Relaxed crystal structures

LuWO4Cl (P-1), relaxed in r2SCAN+rVV10:
{"group": "P-1", "cell": {"a": 5.847, "b": 6.527, "c": 6.798, "alpha": 73.46, "beta": 76.44, "gamma": 70.3}, "sites": [["Lu", "2i", 0.2408, 0.2013, 0.3701], ["W", "2i", 0.3865, 0.3552, 0.763], ["O", "2i", 0.0898, 0.52, 0.7077], ["O", "2i", 0.3711, 0.2523, 0.0327], ["O", "2i", 0.4118, 0.4756, 0.3202], ["O", "2i", 0.4741, 0.1268, 0.6318], ["Cl", "2i", -0.0057, 0.032, 0.7338]]}

LuSc2O3Cl3 (Pmmn), relaxed in r2SCAN+rVV10:
{"group": "Pmmn", "origin": 2, "cell": {"a": 11.939, "b": 3.526, "c": 8.187}, "sites": [["Lu", "2a", 0.25, 0.25, 0.1374], ["Sc", "4f", 0.5851, 0.25, 0.1092], ["O", "4f", 0.4194, 0.25, 0.0412], ["O", "2b", 0.25, 0.75, 0.9723], ["Cl", "2b", 0.25, 0.75, 0.3668], ["Cl", "4f", 0.4166, 0.25, 0.6708]]}

Lu5Si6O17I5 (Fmmm), relaxed in r2SCAN+rVV10:
{"group": "Fmmm", "cell": {"a": 5.337, "b": 27.205, "c": 33.953}, "sites": [["Lu", "8i", 0, 0, 0.2182], ["Lu", "16m", 0, 0.0999, 0.2817], ["Lu", "16m", 0, 0.2, 0.2184], ["Si", "16m", 0, 0.0559, 0.0475], ["Si", "16m", 0, 0.1104, 0.4526], ["Si", "16m", 0, 0.2228, 0.4525], ["O", "8f", 0.25, 0.25, 0.25], ["O", "8h", 0, 0.056, 0], ["O", "8h", 0, 0.2763, 0], ["O", "8h", 0, 0.3904, 0], ["O", "8i", 0, 0, 0.0634], ["O", "16j", 0.25, 0.25, 0.0633], ["O", "16k", 0.25, 0.0499, 0.25], ["O", "16k", 0.25, 0.1499, 0.25], ["O", "16m", 0, 0.1666, 0.4375], ["O", "32p", 0.2499, 0.0832, 0.4369], ["I", "8i", 0, 0, 0.3383], ["I", "16m", 0, 0.1003, 0.1628], ["I", "16m", 0, 0.2003, 0.3369]]}

Lu6B14O21Cl18 (P1), relaxed in r2SCAN+rVV10:
{"group": "P1", "cell": {"a": 11.496, "b": 11.507, "c": 10.022, "alpha": 77.28, "beta": 113.19, "gamma": 119.99}, "sites": [["Lu", "1a", 0.3333, 0, 0], ["Lu", "1a", 0.6679, 0.6674, 0.0006], ["Lu", "1a", 0.0024, 0.3331, 0.0107], ["Lu", "1a", 0.3357, 0.3344, 0.0062], ["Lu", "1a", 0.6684, 0.0007, 0.0018], ["Lu", "1a", 0, 0.6658, 0.0038], ["Cl", "1a", 0.1702, 0.8785, 0.1566], ["Cl", "1a", 0.1736, 0.2328, 0.1647], ["Cl", "1a", 0.8163, 0.8777, 0.1579], ["Cl", "1a", 0.5074, 0.5457, 0.1605], ["Cl", "1a", 0.5034, 0.8992, 0.1569], ["Cl", "1a", 0.1469, 0.5432, 0.1672], ["Cl", "1a", 0.8392, 0.2061, 0.1663], ["Cl", "1a", 0.8404, 0.5712, 0.1634], ["Cl", "1a", 0.4834, 0.2102, 0.1583], ["Cl", "1a", 0.8325, 0.1268, 0.8463], ["Cl", "1a", 0.8266, 0.7609, 0.84], ["Cl", "1a", 0.1854, 0.1238, 0.8498], ["Cl", "1a", 0.4928, 0.4575, 0.8435], ["Cl", "1a", 0.4968, 0.1002, 0.8436], ["Cl", "1a", 0.8519, 0.4526, 0.8522], ["Cl", "1a", 0.1624, 0.7879, 0.845], ["Cl", "1a", 0.1658, 0.4365, 0.8536], ["Cl", "1a", 0.522, 0.7918, 0.844], ["B", "1a", 0.3665, 0.2987, 0.4996], ["B", "1a", 0.5114, 0.7275, 0.5059], ["B", "1a", 0.6507, 0.1554, 0.4967], ["B", "1a", 0.7985, 0.5833, 0.5131], ["B", "1a", 0.9411, 1.0127, 0.5081], ["B", "1a", 0.0844, 0.441, 0.512], ["B", "1a", 0.2202, 0.8701, 0.4921], ["B", "1a", 0.4116, 0.1079, 0.4941], ["B", "1a", 0.5557, 0.5367, 0.4979], ["B", "1a", 0.6991, 0.9657, 0.4967], ["B", "1a", 0.8449, 0.3931, 0.5081], ["B", "1a", 0.9858, 0.8219, 0.5018], ["B", "1a", 0.1351, 0.2505, 0.519], ["B", "1a", 0.2741, 0.6795, 0.51], ["O", "1a", 0.2792, 1.0068, 0.4883], ["O", "1a", 0.4221, 0.4353, 0.4869], ["O", "1a", 0.5736, 0.864, 0.5103], ["O", "1a", 0.7134, 0.2916, 0.505], ["O", "1a", 0.8583, 0.72, 0.5104], ["O", "1a", 1.0036, 0.149, 0.5151], ["O", "1a", 0.1437, 0.5777, 0.5099], ["O", "1a", 0.2381, 0.2225, 0.5208], ["O", "1a", 0.3772, 0.6511, 0.5133], ["O", "1a", 0.5148, 0.0786, 0.4995], ["O", "1a", 0.6616, 0.5074, 0.5128], ["O", "1a", 0.8007, 0.9372, 0.4957], ["O", "1a", 0.9454, 0.3645, 0.5044], ["O", "1a", 0.0807, 0.7939, 0.4834], ["O", "1a", 0.0188, 0.9519, 0.5131], ["O", "1a", 0.164, 0.3807, 0.5207], ["O", "1a", 0.3008, 0.8098, 0.5053], ["O", "1a", 0.4397, 0.2385, 0.4908], ["O", "1a", 0.5839, 0.6672, 0.4959], ["O", "1a", 0.7234, 0.0958, 0.4854], ["O", "1a", 0.8763, 0.523, 0.5168]]}

Lu8B18O27Cl24 (P3), relaxed in r2SCAN+rVV10:
{"group": "P3", "cell": {"a": 13.096, "c": 9.237}, "sites": [["Lu", "1b", "1/3", "2/3", 0], ["Lu", "1c", "2/3", "1/3", -0.0006], ["Lu", "3d", 0.1663, 0.3337, -0.0012], ["Lu", "3d", 0.3337, 0.167, -0.0014], ["Cl", "3d", 0.1771, 0.0004, 0.1581], ["Cl", "3d", 0.6722, -0.0003, 0.1519], ["Cl", "3d", 0.1774, 0.4999, 0.1594], ["Cl", "3d", 0.6768, 0.5001, 0.1582], ["Cl", "3d", 0.3257, 0.0005, 0.8418], ["Cl", "3d", 0.8241, -0.0002, 0.8412], ["Cl", "3d", 0.3217, 0.5002, 0.8396], ["Cl", "3d", 0.8237, 0.4996, 0.8404], ["B", "1a", 0, 0, 0.5161], ["B", "1b", "1/3", "2/3", 0.5136], ["B", "1c", "2/3", "1/3", 0.5118], ["B", "3d", 0.3333, -0.0001, 0.4963], ["B", "3d", 0.6669, 0.0002, 0.4859], ["B", "3d", 0.1113, 0.2221, 0.4997], ["B", "3d", 0.4446, 0.2223, 0.4976], ["B", "3d", 0.111, 0.5558, 0.4988], ["O", "3d", 0.0161, 0.1115, 0.5164], ["O", "3d", 0.3487, 0.1111, 0.4946], ["O", "3d", 0.6822, 0.1114, 0.4862], ["O", "3d", 0.0155, 0.4446, 0.4949], ["O", "3d", 0.3486, 0.4443, 0.4874], ["O", "3d", 0.6824, 0.4446, 0.5122], ["O", "3d", 0.0152, 0.778, 0.4871], ["O", "3d", 0.3496, 0.7782, 0.514], ["O", "3d", 0.6821, 0.778, 0.4957]]}

Lu8B18O27Cl24 (R3), relaxed in r2SCAN+rVV10:
{"group": "R3", "cell": {"a": 13.096, "c": 27.7}, "sites": [["Lu", "3a", 0, 0, 0.3329], ["Lu", "3a", 0, 0, 0.6666], ["Lu", "9b", 0.1662, 0.3337, -0.0008], ["Lu", "9b", 0.3338, 0.1672, -0.0005], ["Cl", "9b", 0.177, 0.0002, 0.0524], ["Cl", "9b", 0.6723, -0.0007, 0.0505], ["Cl", "9b", 0.177, 0.4999, 0.0526], ["Cl", "9b", 0.6774, 0.5002, 0.0531], ["Cl", "9b", 0.3259, 0.0009, -0.053], ["Cl", "9b", 0.8239, 0, -0.0532], ["Cl", "9b", 0.3216, 0.5001, -0.0538], ["Cl", "9b", 0.8234, 0.4993, -0.0532], ["B", "3a", 0, 0, 0.1706], ["B", "3a", 0, 0, 0.5027], ["B", "3a", 0, 0, 0.8399], ["B", "9b", 0.3334, 0, 0.1653], ["B", "9b", 0.6666, 0.0002, 0.1618], ["B", "9b", 0.1114, 0.2223, 0.1665], ["B", "9b", 0.4447, 0.2226, 0.1666], ["B", "9b", 0.1111, 0.5557, 0.1651], ["O", "9b", 0.016, 0.1114, 0.1708], ["O", "9b", 0.349, 0.1114, 0.1648], ["O", "9b", 0.682, 0.1115, 0.1617], ["O", "9b", 0.0154, 0.4445, 0.1644], ["O", "9b", 0.3488, 0.4445, 0.1615], ["O", "9b", 0.683, 0.445, 0.1733], ["O", "9b", 0.0152, 0.7777, 0.1632], ["O", "9b", 0.3492, 0.778, 0.1695], ["O", "9b", 0.682, 0.7779, 0.1654]]}

Lu8B18O27Cl24 (P31m), relaxed in r2SCAN+rVV10:
{"group": "P31m", "cell": {"a": 13.106, "c": 9.225}, "sites": [["Lu", "2b", "1/3", "2/3", 0], ["Lu", "6d", 0.1663, 0.3326, 0.0014], ["Cl", "3c", 0.1766, 0, 0.1609], ["Cl", "3c", 0.6778, 0, 0.1607], ["Cl", "6d", 0.1753, 0.5, 0.1579], ["Cl", "3c", 0.3209, 0, 0.8403], ["Cl", "3c", 0.826, 0, 0.8445], ["Cl", "6d", 0.324, 0.4994, 0.8434], ["B", "6d", 0.111, 0.222, 0.5017], ["B", "6d", 0.4447, 0.2225, 0.501], ["B", "6d", 0.1112, 0.5555, 0.5009], ["O", "3c", 0.1267, 0, 0.5111], ["O", "3c", 0.4598, 0, 0.5004], ["O", "3c", 0.7937, 0, 0.4932], ["O", "6d", 0.1269, 0.3334, 0.5008], ["O", "6d", 0.4603, 0.3335, 0.4923], ["O", "6d", 0.7932, 0.3333, 0.51]]}
